Relaxed surfaces of CsLuO2 (P63/mmc)

Miller indices refer to the conventional cell with roughly a = 3.4 Å, c = 13.7 Å. A slab's termination, or an adsorbate's site, needn't be the most stable one. Unless it was free, the lattice is the bulk crystal's, which may come from another functional.

A (0001) slab (4 Cs, 4 Lu and 8 O atoms), relaxed in r2SCAN+rVV10:
16
Lattice="3.456 0 0 0 5.9859 0 0 0 29.9119" pbc="T T F"
Cs 1.728 5.135 8.49
O 0 4.044 10.435
O 1.728 0.917 10.539
Lu 1.728 2.95 11.504
Lu 0 5.981 11.646
O 0 2.015 12.643
O 1.728 4.931 12.706
Cs 0 3.957 14.906
Cs 1.728 0.964 15.006
O 0 1.938 17.206
O 1.728 5.007 17.269
Lu 1.728 2.988 18.266
Lu 0 5.943 18.408
O 0 3.91 19.373
O 1.728 1.051 19.477
Cs 0 2.142 21.422

A (0001) slab (8 Cs, 8 Lu and 16 O atoms), relaxed in r2SCAN+rVV10 with the first 18 atoms held:
32
Lattice="3.456 0 0 0 5.9859 0 0 0 43.4438" pbc="T T F"
Cs 1.728 0.998 14.956
Cs 0 3.991 14.956
O 0 1.995 17.231
O 1.728 4.988 17.231
Lu 0 0 18.339
Lu 1.728 2.993 18.339
O 1.728 0.998 19.447
O 0 3.991 19.447
Cs 0 1.995 21.722
Cs 1.728 4.988 21.722
O 1.728 0.998 23.997
O 0 3.991 23.997
Lu 0 0 25.105
Lu 1.728 2.993 25.105
O 0 1.995 26.213
O 1.728 4.988 26.213
Cs 1.728 0.998 28.488
Cs 0 3.991 28.488
Cs 1.728 5.151 8.494
O 0 4.062 10.441
O 1.728 0.942 10.54
Lu 1.728 2.973 11.514
Lu 0 0.012 11.644
O 0 2.031 12.652
O 1.728 4.958 12.707
O 0 1.965 30.737
O 1.728 5.024 30.792
Lu 1.728 3.005 31.8
Lu 0 5.966 31.929
O 0 3.935 32.904
O 1.728 1.069 33.003
Cs 0 2.158 34.95
